Relaxed crystal structures

Fe2BeB2 (P4/mbm), relaxed in PBE:
{"group": "P4/mbm", "cell": {"a": 5.251, "c": 2.825}, "sites": [["Fe", "4g", 0.174, 0.674, 0], ["Be", "2b", 0, 0, 0.5], ["B", "4h", 0.3804, 0.8804, 0.5]]}

MnFe2B2 (P4/mbm), relaxed in PBE:
{"group": "P4/mbm", "cell": {"a": 5.533, "c": 2.883}, "sites": [["Fe", "4g", 0.1748, 0.6748, 0], ["Mn", "2b", 0, 0, 0.5], ["B", "4h", 0.3828, 0.8828, 0.5]]}
